Relaxed structures from a DFT study of interstitial H at the C core of the basal 90° Shockley partial in SiC (P63mc)

They can include metastable forms and reference structures, such as a clean host or a free molecule. Learned potentials proposed many of the starting structures, and made any amorphous part.

The defect in the dipole's cell (C448HSi448, charge -1), relaxed in r2SCAN:
897
Lattice="19.5304 -20.1947 -1.4829 17.7455 20.1947 1.5496 0 0 12.3107" pbc="T T T"
C 7.01 -2.965 -0.073
Si 5.322 -2.257 -0.073
C 19.096 -17.973 -0.021
Si 20.903 -17.356 -0.014
C 20.984 -15.458 0.005
C 15.686 -15.423 -0.008
Si 17.462 -14.803 0.001
Si 22.782 -14.843 0.015
C 17.498 -12.908 0.019
C 22.816 -12.932 0.032
Si 15.736 -12.274 0.017
Si 21.044 -12.294 0.029
C 10.429 -10.408 0.023
C 15.735 -10.394 0.032
C 21.053 -10.397 0.043
Si 13.962 -9.773 0.031
Si 19.273 -9.764 0.041
C 8.646 -7.945 0.008
C 13.94 -7.895 0.045
Si 10.417 -7.346 0.034
C 31.803 -5.319 0.032
Si 6.931 -4.84 -0.024
Si 28.174 -4.579 0.038
C 33.718 -2.814 0.002
C 28.163 -2.604 0.004
Si 31.955 -2.15 -0.016
Si 26.392 -12.326 0.052
C 26.4 -10.404 0.055
Si 24.62 -9.757 0.053
C 19.25 -7.866 0.057
C 24.614 -7.837 0.066
C 29.969 -7.827 0.053
Si 15.696 -7.257 0.053
Si 21.023 -7.236 0.064
Si 26.397 -7.183 0.068
C 10.412 -5.499 0.053
C 15.648 -5.375 0.072
C 20.97 -5.343 0.083
C 26.38 -5.26 0.081
Si 12.143 -4.816 0.069
Si 17.397 -4.729 0.08
Si 22.738 -4.697 0.092
C 12.103 -2.939 0.104
C 17.293 -2.838 0.098
C 22.624 -2.802 0.121
Si 10.341 -2.409 0.128
Si 15.502 -2.219 0.098
Si 20.799 -2.189 0.111
Si 26.224 -2.077 0.132
C 15.314 -0.332 0.108
C 20.586 -0.305 0.13
Si 13.513 0.286 0.125
Si 18.783 0.322 0.113
Si 24.05 0.368 0.193
C 25.842 -0.221 0.301
C 9.986 -0.577 0.392
C 8.448 -0.546 1.089
C 29.611 -0.195 1.307
C 4.399 -2.909 1.446
C 2.872 -0.324 1.409
Si 4.743 0.255 1.447
Si 31.4 0.387 1.431
Si 18.242 -17.337 1.519
C 23.663 -15.488 1.547
C 18.326 -15.443 1.537
Si 14.832 -14.774 1.534
Si 20.112 -14.82 1.545
Si 7.763 -7.338 1.541
C 7.776 -5.486 1.525
C 30.987 -2.76 1.535
Si 7.886 -2.362 1.456
Si 2.69 -2.214 1.461
Si 34.654 -2.187 1.534
Si 29.201 -2.052 1.504
C 34.858 -0.293 1.498
Si 36.664 0.328 1.513
C 4.964 2.156 1.47
C 31.581 2.276 1.504
Si 6.833 2.691 1.484
Si 33.356 2.882 1.52
Si 28.166 3.024 1.527
C 6.843 4.635 1.517
C 28.179 4.872 1.543
Si 29.949 5.455 1.542
C 12.208 9.781 1.549
Si 10.429 10.436 1.544
C 15.794 12.308 1.534
C 21.097 12.281 1.54
Si 17.578 12.93 1.533
Si 22.87 12.889 1.54
Si 12.237 12.973 1.531
C 17.63 14.82 1.514
C 22.905 14.759 1.519
Si 19.421 15.449 1.512
Si 14.088 15.484 1.51
C 19.526 17.341 1.483
Si 17.789 17.993 1.482
C 25.493 -12.962 1.582
C 14.856 -12.891 1.553
C 20.151 -12.918 1.563
Si 13.091 -12.266 1.552
Si 18.384 -12.286 1.561
Si 23.717 -12.309 1.575
C 13.086 -10.399 1.566
C 18.388 -10.396 1.576
C 23.727 -10.399 1.587
Si 11.311 -9.795 1.565
Si 16.613 -9.764 1.575
Si 21.944 -9.762 1.586
Si 27.291 -9.754 1.597
C 11.299 -7.933 1.575
C 16.588 -7.874 1.591
C 21.928 -7.856 1.601
C 27.293 -7.824 1.603
Si 13.052 -7.289 1.587
Si 18.353 -7.245 1.598
Si 23.706 -7.216 1.607
Si 29.075 -7.174 1.591
C 13.022 -5.417 1.608
C 18.298 -5.357 1.617
C 23.665 -5.315 1.626
C 29.086 -5.239 1.579
Si 9.537 -4.898 1.593
Si 14.759 -4.751 1.615
Si 20.056 -4.717 1.625
Si 30.916 -4.662 1.568
Si 25.444 -4.649 1.631
C 9.558 -3.072 1.638
C 14.677 -2.862 1.638
C 19.942 -2.824 1.647
Si 12.903 -2.258 1.641
Si 18.135 -2.203 1.643
C 10.585 2.116 1.598
C 15.954 2.204 1.631
C 21.255 2.229 1.64
C 26.43 2.391 1.638
Si 12.352 2.796 1.612
Si 17.713 2.838 1.628
Si 22.992 2.877 1.642
C 12.267 4.693 1.59
C 17.625 4.727 1.604
C 22.926 4.761 1.609
Si 8.639 5.281 1.558
Si 14.042 5.343 1.592
Si 19.387 5.366 1.603
Si 24.667 5.435 1.596
C 8.641 7.216 1.553
C 14.003 7.247 1.574
C 19.345 7.258 1.582
C 24.646 7.304 1.578
C 29.954 7.325 1.56
Si 12.213 7.87 1.564
Si 17.564 7.881 1.577
Si 22.872 7.897 1.58
Si 28.181 7.929 1.563
C 17.55 9.77 1.558
C 22.857 9.767 1.565
Si 15.776 10.408 1.552
Si 21.088 10.398 1.559
Si 26.396 10.388 1.567
C 25.351 -2.749 1.668
Si 23.489 -2.159 1.666
C 12.733 -0.37 1.667
C 17.939 -0.317 1.655
C 23.223 -0.28 1.717
Si 10.953 0.22 1.732
Si 16.131 0.31 1.657
Si 21.425 0.337 1.675
Si 26.623 0.546 1.883
Si 28.827 0.551 2.811
Si 8.41 0.195 2.889
Si 6.917 -4.829 3.042
C 6.968 -2.963 2.988
Si 5.238 -2.268 2.995
C 5.286 -0.467 2.971
C 32.223 -0.263 2.983
Si 2.047 0.302 2.979
Si 34.022 0.348 3.031
C 7.852 2.076 2.998
C 2.24 2.199 3.002
C 29.006 2.397 3.045
Si 4.069 2.798 3.002
Si 30.765 2.946 3.049
Si 5.941 5.304 3.044
Si 22.052 15.413 3.045
Si 16.767 15.463 3.049
C 16.875 17.359 3.026
C 19.096 -17.975 3.057
Si 20.902 -17.358 3.06
C 20.984 -15.459 3.08
C 15.687 -15.423 3.07
Si 17.463 -14.803 3.078
Si 22.781 -14.842 3.086
C 17.498 -12.909 3.096
C 22.816 -12.931 3.108
Si 15.736 -12.274 3.095
Si 21.044 -12.295 3.105
Si 26.391 -12.326 3.125
C 10.428 -10.407 3.101
C 15.735 -10.394 3.11
C 21.053 -10.397 3.121
C 26.399 -10.404 3.132
Si 13.962 -9.772 3.109
Si 19.273 -9.764 3.119
Si 24.62 -9.757 3.13
C 8.646 -7.939 3.085
C 13.94 -7.894 3.124
C 19.251 -7.866 3.135
C 24.614 -7.837 3.143
C 29.969 -7.828 3.131
Si 10.415 -7.334 3.113
Si 15.696 -7.256 3.132
Si 21.023 -7.236 3.142
Si 26.397 -7.183 3.145
C 10.407 -5.484 3.132
C 31.803 -5.319 3.109
Si 12.133 -4.794 3.143
Si 28.175 -4.579 3.116
C 33.72 -2.814 3.079
C 28.163 -2.604 3.082
Si 31.956 -2.15 3.061
C 34.199 2.239 3.057
Si 9.633 2.751 3.117
C 9.57 4.66 3.107
C 14.95 4.714 3.139
C 20.283 4.737 3.147
C 25.548 4.835 3.136
C 30.811 4.82 3.076
Si 11.349 5.317 3.123
Si 16.721 5.355 3.139
Si 22.036 5.383 3.144
Si 27.302 5.472 3.092
C 11.324 7.233 3.106
C 16.678 7.253 3.118
C 22 7.268 3.122
C 27.296 7.332 3.101
Si 9.536 7.861 3.093
Si 14.891 7.876 3.112
Si 20.223 7.885 3.119
Si 25.521 7.919 3.113
C 9.538 9.786 3.084
C 14.883 9.774 3.094
C 20.207 9.766 3.101
C 25.512 9.779 3.107
Si 13.105 10.417 3.088
Si 18.437 10.403 3.095
Si 23.737 10.391 3.101
C 13.121 12.328 3.072
C 18.45 12.295 3.075
C 23.737 12.262 3.085
Si 14.914 12.944 3.07
Si 20.227 12.915 3.075
C 14.964 14.839 3.052
C 20.272 14.796 3.054
C 15.647 -5.374 3.153
C 20.97 -5.343 3.161
C 26.38 -5.261 3.159
Si 17.395 -4.728 3.16
Si 22.738 -4.697 3.17
C 12.085 -2.907 3.172
C 17.288 -2.836 3.181
C 22.624 -2.802 3.199
Si 10.323 -2.319 3.164
Si 15.493 -2.218 3.185
Si 20.798 -2.189 3.19
Si 26.224 -2.077 3.21
C 10.167 -0.423 3.238
C 15.288 -0.332 3.21
C 20.585 -0.305 3.209
Si 13.468 0.283 3.238
Si 18.781 0.322 3.195
C 13.266 2.177 3.177
C 18.615 2.215 3.173
C 23.87 2.26 3.187
Si 15.036 2.821 3.168
Si 20.364 2.851 3.173
Si 25.571 2.973 3.174
Si 24.05 0.369 3.27
C 25.842 -0.221 3.378
H 6.659 -0.506 3.852
C 7.676 -0.572 4.359
C 29.612 -0.195 4.384
Si 4.635 0.252 4.491
Si 31.402 0.387 4.508
C 4.943 2.154 4.531
Si 6.817 2.709 4.523
C 17.974 19.886 4.535
Si 18.242 -17.337 4.597
C 23.66 -15.483 4.623
C 18.327 -15.443 4.615
Si 14.832 -14.774 4.611
Si 20.112 -14.819 4.621
C 14.856 -12.891 4.63
C 20.151 -12.918 4.64
Si 13.091 -12.265 4.63
Si 18.384 -12.286 4.639
C 13.086 -10.399 4.644
Si 11.311 -9.794 4.641
C 11.299 -7.931 4.649
Si 7.764 -7.327 4.616
C 7.771 -5.469 4.599
Si 30.917 -4.662 4.645
C 4.391 -2.912 4.567
C 30.988 -2.76 4.613
Si 7.797 -2.378 4.552
Si 2.678 -2.222 4.558
Si 34.654 -2.187 4.612
Si 29.202 -2.052 4.581
C 2.82 -0.329 4.555
C 34.858 -0.294 4.577
Si 36.663 0.327 4.594
C 31.581 2.276 4.581
Si 33.357 2.882 4.597
Si 28.166 3.024 4.605
C 6.836 4.644 4.572
C 28.179 4.873 4.62
Si 8.637 5.278 4.633
Si 29.948 5.456 4.62
C 8.641 7.214 4.631
C 29.954 7.325 4.638
Si 12.21 7.867 4.646
Si 28.18 7.93 4.641
C 12.208 9.78 4.63
C 17.55 9.769 4.636
C 22.857 9.768 4.643
Si 10.429 10.435 4.622
Si 15.775 10.408 4.63
Si 21.088 10.398 4.637
Si 26.396 10.392 4.645
C 15.793 12.308 4.612
C 21.094 12.281 4.618
Si 17.578 12.93 4.611
Si 22.866 12.893 4.619
Si 12.237 12.973 4.609
C 17.63 14.82 4.592
C 22.893 14.762 4.599
Si 19.423 15.448 4.589
Si 14.089 15.483 4.587
C 19.531 17.341 4.563
Si 17.792 17.991 4.561
C 25.492 -12.959 4.656
Si 23.715 -12.308 4.651
C 18.388 -10.396 4.654
C 23.726 -10.398 4.665
Si 16.614 -9.764 4.653
Si 21.943 -9.762 4.663
Si 27.29 -9.755 4.674
C 16.588 -7.874 4.669
C 21.928 -7.856 4.678
C 27.293 -7.824 4.68
Si 13.05 -7.284 4.662
Si 18.352 -7.244 4.676
Si 23.706 -7.216 4.684
Si 29.075 -7.175 4.669
C 13.014 -5.409 4.681
C 18.297 -5.356 4.695
C 23.665 -5.315 4.703
C 29.086 -5.239 4.657
Si 9.527 -4.854 4.654
Si 14.75 -4.746 4.693
Si 20.056 -4.716 4.703
Si 25.444 -4.649 4.708
C 9.528 -2.993 4.688
C 14.653 -2.854 4.718
C 19.94 -2.823 4.726
C 25.351 -2.749 4.745
Si 12.864 -2.249 4.729
Si 18.132 -2.202 4.722
Si 23.489 -2.159 4.743
C 17.935 -0.316 4.736
Si 16.123 0.31 4.744
C 10.535 2.118 4.712
C 15.951 2.204 4.713
C 21.256 2.229 4.717
C 26.431 2.391 4.715
Si 12.325 2.777 4.71
Si 17.711 2.838 4.707
Si 22.992 2.878 4.72
C 12.254 4.681 4.672
C 17.624 4.727 4.683
C 22.926 4.762 4.687
Si 14.033 5.336 4.674
Si 19.387 5.366 4.681
Si 24.667 5.435 4.674
C 14 7.243 4.653
C 19.344 7.257 4.66
C 24.646 7.304 4.656
Si 17.563 7.88 4.655
Si 22.871 7.898 4.658
C 12.591 -0.37 4.802
C 23.224 -0.28 4.795
Si 21.426 0.337 4.753
Si 10.705 0.216 4.859
Si 26.623 0.546 4.96
Si 7.277 0.207 5.94
Si 28.827 0.551 5.887
C 19.093 -17.971 6.138
Si 20.898 -17.35 6.142
C 15.687 -15.423 6.147
Si 6.912 -4.854 6.135
C 6.964 -3 6.103
Si 5.278 -2.263 6.092
Si 31.956 -2.151 6.139
C 5.455 -0.364 6.067
C 32.223 -0.263 6.062
Si 2.012 0.313 6.084
Si 34.022 0.348 6.11
C 7.658 2.094 6.09
C 2.23 2.206 6.085
C 34.199 2.239 6.135
C 29.006 2.397 6.122
Si 4.06 2.808 6.074
Si 30.765 2.946 6.127
Si 5.937 5.311 6.114
Si 14.914 12.943 6.148
C 14.964 14.838 6.13
C 20.268 14.795 6.135
Si 22.048 15.41 6.139
Si 16.767 15.463 6.128
C 16.875 17.359 6.106
C 20.983 -15.454 6.16
Si 17.463 -14.802 6.155
Si 22.78 -14.838 6.166
C 17.498 -12.908 6.174
C 22.817 -12.929 6.186
Si 15.736 -12.274 6.172
Si 21.044 -12.293 6.183
Si 26.389 -12.326 6.204
C 10.427 -10.407 6.177
C 15.734 -10.394 6.187
C 21.053 -10.396 6.198
C 26.398 -10.404 6.21
Si 13.961 -9.771 6.185
Si 19.273 -9.763 6.197
Si 24.619 -9.756 6.208
C 8.644 -7.94 6.16
C 13.939 -7.892 6.198
C 19.251 -7.866 6.212
C 24.614 -7.837 6.221
C 29.968 -7.828 6.209
Si 10.411 -7.331 6.181
Si 15.695 -7.255 6.208
Si 21.023 -7.235 6.219
Si 26.397 -7.184 6.223
C 10.397 -5.475 6.194
C 15.644 -5.372 6.228
C 20.97 -5.343 6.238
C 26.38 -5.261 6.236
C 31.803 -5.319 6.187
Si 12.127 -4.798 6.222
Si 17.392 -4.727 6.236
Si 22.738 -4.697 6.248
Si 28.175 -4.579 6.193
C 33.72 -2.813 6.157
C 28.164 -2.604 6.159
C 18.616 2.215 6.25
Si 9.535 2.676 6.21
Si 15.03 2.818 6.247
C 9.529 4.618 6.191
C 14.946 4.711 6.218
C 20.283 4.738 6.225
C 25.548 4.835 6.213
C 30.811 4.82 6.153
Si 11.323 5.292 6.202
Si 16.718 5.354 6.217
Si 22.036 5.383 6.221
Si 27.302 5.472 6.17
C 11.314 7.218 6.183
C 16.676 7.252 6.196
C 21.999 7.268 6.199
C 27.296 7.332 6.178
Si 9.532 7.859 6.171
Si 14.889 7.873 6.19
Si 20.223 7.884 6.196
Si 25.521 7.919 6.19
C 9.537 9.785 6.161
C 14.882 9.772 6.172
C 20.206 9.765 6.178
C 25.511 9.779 6.184
Si 13.104 10.416 6.166
Si 18.436 10.402 6.172
Si 23.738 10.393 6.178
C 13.121 12.328 6.151
C 18.449 12.294 6.153
C 23.738 12.265 6.162
Si 20.225 12.914 6.153
C 12.065 -2.914 6.257
C 17.28 -2.834 6.257
C 22.624 -2.802 6.277
Si 10.29 -2.371 6.275
Si 15.482 -2.216 6.26
Si 20.798 -2.189 6.268
Si 26.225 -2.078 6.287
C 15.263 -0.331 6.285
C 20.586 -0.305 6.286
Si 13.429 0.28 6.321
Si 18.781 0.323 6.272
Si 24.052 0.369 6.347
C 13.259 2.174 6.259
C 23.871 2.26 6.265
Si 20.365 2.852 6.251
Si 25.572 2.973 6.252
C 9.851 -0.543 6.533
C 25.844 -0.221 6.456
C 8.249 -0.553 7.277
C 29.611 -0.195 7.461
C 4.4 -2.889 7.641
Si 7.862 -2.388 7.603
Si 2.679 -2.22 7.637
C 2.859 -0.324 7.623
Si 4.671 0.287 7.597
Si 31.4 0.387 7.586
C 4.917 2.181 7.625
Si 6.762 2.767 7.621
Si 17.784 17.992 7.646
C 17.954 19.887 7.631
Si 18.24 -17.333 7.677
C 23.656 -15.475 7.708
C 18.326 -15.441 7.693
Si 14.832 -14.774 7.689
Si 20.112 -14.816 7.701
C 25.489 -12.951 7.74
C 14.856 -12.89 7.708
C 20.151 -12.915 7.719
Si 13.091 -12.265 7.707
Si 18.384 -12.285 7.716
Si 23.713 -12.304 7.731
C 13.085 -10.398 7.72
C 18.388 -10.395 7.732
C 23.725 -10.396 7.743
Si 11.31 -9.794 7.716
Si 16.613 -9.763 7.73
Si 21.943 -9.761 7.741
C 11.296 -7.93 7.721
C 16.588 -7.874 7.745
Si 7.763 -7.344 7.697
Si 13.049 -7.287 7.737
Si 29.075 -7.175 7.747
C 7.772 -5.493 7.682
C 29.086 -5.239 7.734
Si 9.531 -4.9 7.744
Si 30.916 -4.662 7.723
C 30.987 -2.76 7.69
Si 34.651 -2.187 7.693
Si 29.201 -2.052 7.659
C 34.852 -0.293 7.66
Si 36.653 0.33 7.681
C 31.581 2.276 7.658
Si 33.356 2.883 7.675
Si 28.166 3.024 7.682
C 6.817 4.675 7.664
C 12.243 4.671 7.749
C 28.179 4.872 7.698
Si 8.627 5.279 7.714
Si 14.026 5.33 7.75
Si 29.949 5.456 7.697
C 8.638 7.214 7.709
C 13.995 7.239 7.73
C 19.344 7.257 7.738
C 24.646 7.304 7.733
C 29.954 7.325 7.715
Si 12.206 7.861 7.721
Si 17.562 7.879 7.732
Si 22.872 7.898 7.734
Si 28.18 7.93 7.718
C 12.206 9.776 7.706
C 17.55 9.769 7.714
C 22.856 9.768 7.719
Si 10.428 10.434 7.7
Si 15.775 10.407 7.708
Si 21.087 10.396 7.714
Si 26.396 10.392 7.72
C 15.793 12.307 7.69
C 21.092 12.278 7.696
Si 17.577 12.929 7.689
Si 22.864 12.884 7.699
Si 12.236 12.973 7.687
C 22.891 14.749 7.683
C 17.628 14.819 7.672
Si 19.418 15.446 7.671
Si 14.089 15.483 7.665
C 19.521 17.339 7.653
Si 27.29 -9.755 7.752
C 21.928 -7.856 7.756
C 27.293 -7.824 7.758
Si 18.352 -7.244 7.753
Si 23.706 -7.216 7.762
C 13.013 -5.414 7.757
C 18.296 -5.356 7.771
C 23.665 -5.315 7.781
Si 14.748 -4.747 7.769
Si 20.055 -4.716 7.78
Si 25.444 -4.649 7.786
C 9.545 -3.069 7.795
C 14.648 -2.855 7.795
C 19.939 -2.823 7.802
C 25.352 -2.749 7.823
Si 12.857 -2.254 7.807
Si 18.131 -2.202 7.797
Si 23.49 -2.159 7.82
C 17.932 -0.316 7.809
Si 16.117 0.31 7.813
Si 21.428 0.338 7.829
C 10.511 2.088 7.787
C 15.951 2.203 7.788
C 21.257 2.229 7.794
C 26.431 2.391 7.793
Si 12.307 2.767 7.783
Si 17.711 2.838 7.784
Si 22.993 2.878 7.797
C 17.624 4.726 7.76
C 22.927 4.762 7.764
Si 19.386 5.366 7.759
Si 24.668 5.435 7.751
C 12.567 -0.373 7.88
C 23.226 -0.28 7.872
Si 10.676 0.189 7.991
Si 26.623 0.546 8.038
Si 7.468 0.205 8.931
Si 28.827 0.551 8.965
C 5.588 -0.363 9.08
C 32.218 -0.263 9.14
C 7.681 2.104 9.142
C 19.093 -17.97 9.215
Si 20.898 -17.348 9.224
C 20.982 -15.453 9.239
C 15.687 -15.422 9.225
Si 17.462 -14.802 9.234
Si 15.736 -12.274 9.25
C 8.646 -7.947 9.241
Si 6.925 -4.848 9.207
C 6.997 -2.977 9.163
C 33.717 -2.814 9.235
C 28.163 -2.604 9.237
Si 5.312 -2.256 9.156
Si 31.953 -2.15 9.217
Si 2.036 0.316 9.159
Si 34.015 0.349 9.189
C 2.228 2.21 9.166
C 34.197 2.24 9.213
C 29.006 2.397 9.2
Si 4.048 2.82 9.167
Si 30.765 2.946 9.204
C 30.811 4.82 9.231
Si 5.93 5.325 9.205
Si 27.303 5.471 9.247
Si 9.532 7.86 9.248
C 9.536 9.785 9.239
C 14.882 9.771 9.249
Si 13.104 10.415 9.242
Si 18.437 10.403 9.25
C 13.121 12.327 9.228
C 18.45 12.296 9.231
C 23.736 12.258 9.241
Si 14.913 12.943 9.225
Si 20.227 12.915 9.231
C 14.963 14.838 9.208
C 20.273 14.799 9.214
Si 22.053 15.416 9.213
Si 16.765 15.462 9.207
C 16.871 17.358 9.188
Si 22.78 -14.838 9.251
C 17.498 -12.907 9.252
C 22.816 -12.929 9.267
Si 21.043 -12.293 9.263
Si 26.39 -12.326 9.286
C 10.429 -10.408 9.254
C 15.735 -10.394 9.265
C 21.052 -10.396 9.276
C 26.399 -10.404 9.289
Si 13.961 -9.773 9.262
Si 19.273 -9.763 9.274
Si 24.619 -9.756 9.286
C 13.939 -7.895 9.275
C 19.251 -7.866 9.289
C 24.614 -7.837 9.299
C 29.968 -7.828 9.286
Si 10.415 -7.345 9.264
Si 15.695 -7.256 9.285
Si 21.023 -7.235 9.297
Si 26.397 -7.183 9.301
C 10.407 -5.498 9.281
C 15.645 -5.373 9.304
C 20.97 -5.343 9.315
C 26.38 -5.261 9.314
C 31.802 -5.319 9.265
Si 12.134 -4.811 9.302
Si 17.393 -4.728 9.312
Si 22.739 -4.697 9.325
Si 28.174 -4.579 9.271
C 12.081 -2.928 9.34
C 17.283 -2.835 9.332
Si 15.485 -2.217 9.334
Si 20.8 -2.189 9.343
Si 18.787 0.323 9.344
C 13.258 2.172 9.328
C 18.619 2.215 9.324
C 23.871 2.26 9.343
Si 9.546 2.687 9.285
Si 15.03 2.818 9.319
Si 20.367 2.852 9.327
Si 25.572 2.973 9.33
C 9.532 4.624 9.269
C 14.945 4.711 9.293
C 20.284 4.738 9.302
C 25.549 4.835 9.291
Si 11.324 5.294 9.28
Si 16.717 5.354 9.293
Si 22.037 5.383 9.298
C 11.314 7.219 9.262
C 16.676 7.252 9.273
C 22 7.268 9.277
C 27.297 7.332 9.255
Si 14.888 7.872 9.266
Si 20.223 7.884 9.274
Si 25.522 7.918 9.268
C 20.207 9.765 9.256
C 25.512 9.778 9.261
Si 23.737 10.388 9.257
C 22.625 -2.802 9.354
Si 10.312 -2.4 9.365
Si 26.225 -2.077 9.365
C 15.268 -0.331 9.355
C 20.589 -0.305 9.361
Si 13.433 0.279 9.389
Si 24.051 0.369 9.425
C 25.843 -0.221 9.534
C 9.897 -0.569 9.648
C 8.306 -0.555 10.348
C 29.61 -0.195 10.54
C 4.422 -2.879 10.705
Si 7.885 -2.383 10.682
Si 2.696 -2.218 10.708
Si 29.2 -2.052 10.737
C 2.912 -0.323 10.677
C 34.851 -0.292 10.732
Si 4.754 0.281 10.656
Si 31.399 0.387 10.665
C 4.939 2.176 10.696
C 31.58 2.276 10.737
Si 6.783 2.757 10.696
C 6.826 4.668 10.74
C 17.63 14.82 10.749
Si 19.421 15.448 10.749
Si 14.087 15.483 10.743
C 19.527 17.342 10.729
Si 17.788 17.992 10.724
C 17.971 19.888 10.705
Si 18.24 -17.334 10.754
C 23.663 -15.486 10.786
C 18.325 -15.441 10.771
Si 14.832 -14.774 10.767
Si 20.111 -14.817 10.78
C 25.493 -12.963 10.821
C 14.856 -12.891 10.786
C 20.15 -12.916 10.797
Si 13.092 -12.266 10.785
Si 18.384 -12.285 10.795
Si 23.716 -12.309 10.811
C 13.087 -10.4 10.799
C 18.388 -10.395 10.809
C 23.727 -10.398 10.821
Si 11.312 -9.798 10.796
Si 16.613 -9.764 10.807
Si 21.944 -9.762 10.819
Si 27.29 -9.754 10.83
C 11.3 -7.937 10.804
C 16.588 -7.874 10.822
C 21.928 -7.856 10.834
C 27.293 -7.824 10.836
Si 7.763 -7.343 10.774
Si 13.052 -7.292 10.816
Si 18.352 -7.245 10.83
Si 23.706 -7.216 10.84
Si 29.075 -7.174 10.824
C 7.774 -5.489 10.759
C 13.02 -5.421 10.836
C 18.298 -5.357 10.848
C 29.086 -5.239 10.812
Si 9.538 -4.909 10.825
Si 14.754 -4.75 10.847
Si 30.916 -4.662 10.801
C 30.986 -2.76 10.769
Si 34.65 -2.187 10.768
Si 36.653 0.332 10.752
Si 33.355 2.883 10.753
Si 28.166 3.024 10.76
C 12.249 4.675 10.825
C 17.626 4.728 10.836
C 22.927 4.761 10.842
C 28.179 4.872 10.776
Si 8.632 5.282 10.793
Si 14.03 5.333 10.826
Si 19.388 5.366 10.835
Si 24.667 5.434 10.829
Si 29.949 5.455 10.775
C 8.64 7.216 10.787
C 13.997 7.241 10.808
C 19.345 7.258 10.815
C 24.646 7.304 10.811
C 29.954 7.325 10.793
Si 12.208 7.864 10.798
Si 17.563 7.88 10.809
Si 22.871 7.896 10.813
Si 28.181 7.929 10.795
C 12.207 9.778 10.783
C 17.55 9.77 10.791
C 22.856 9.766 10.798
Si 10.428 10.435 10.777
Si 15.776 10.407 10.784
Si 21.088 10.397 10.792
Si 26.396 10.387 10.8
C 15.794 12.308 10.767
C 21.095 12.281 10.774
Si 17.578 12.93 10.767
Si 22.867 12.888 10.775
Si 12.236 12.973 10.764
C 22.899 14.76 10.757
C 23.665 -5.315 10.858
Si 20.056 -4.717 10.857
Si 25.444 -4.649 10.864
C 9.558 -3.082 10.88
C 14.662 -2.859 10.872
C 19.942 -2.824 10.878
C 25.351 -2.749 10.901
Si 12.877 -2.258 10.885
Si 18.136 -2.203 10.871
Si 23.49 -2.159 10.898
C 17.945 -0.317 10.879
C 23.224 -0.28 10.95
Si 16.139 0.31 10.878
Si 21.426 0.337 10.906
C 10.529 2.086 10.856
C 15.959 2.204 10.858
C 21.256 2.229 10.872
C 26.431 2.391 10.871
Si 12.32 2.771 10.855
Si 17.716 2.839 10.858
Si 22.992 2.877 10.875
C 12.608 -0.373 10.954
Si 10.729 0.181 11.077
Si 26.623 0.546 11.116
Si 7.51 0.207 12.034
Si 28.826 0.551 12.044
C 5.626 -0.368 12.168
C 32.22 -0.263 12.217
Si 2.04 0.315 12.212
C 7.711 2.098 12.215
C 2.238 2.209 12.237
Si 34.019 0.349 12.266
C 34.197 2.24 12.291
C 29.006 2.398 12.278
Si 4.07 2.803 12.251
Si 30.765 2.946 12.283
C 9.543 4.63 12.343
C 30.811 4.82 12.309
Si 5.941 5.304 12.291
Si 27.303 5.471 12.325
C 11.317 7.224 12.339
C 27.297 7.332 12.333
Si 9.534 7.862 12.326
Si 14.892 7.876 12.343
Si 25.522 7.917 12.346
C 9.537 9.786 12.317
C 14.883 9.774 12.325
C 20.207 9.766 12.334
C 25.512 9.776 12.34
Si 13.105 10.417 12.319
Si 18.438 10.404 12.327
Si 23.738 10.388 12.334
C 13.121 12.328 12.305
C 18.452 12.297 12.309
C 23.738 12.258 12.317
Si 14.914 12.943 12.303
Si 20.23 12.918 12.309
C 14.963 14.838 12.285
C 20.279 14.803 12.29
Si 22.062 15.422 12.288
Si 16.765 15.463 12.284
C 16.87 17.358 12.262
C 13.284 2.179 12.395
C 18.616 2.215 12.404
C 23.87 2.26 12.421
Si 9.576 2.696 12.355
Si 15.045 2.826 12.392
Si 20.365 2.851 12.405
Si 25.572 2.973 12.407
C 14.954 4.717 12.37
C 20.283 4.737 12.38
C 25.548 4.834 12.369
Si 11.333 5.301 12.356
Si 16.723 5.357 12.37
Si 22.036 5.383 12.377
C 16.679 7.254 12.35
C 22 7.268 12.355
Si 20.223 7.884 12.351
C 17.97 19.889 13.763
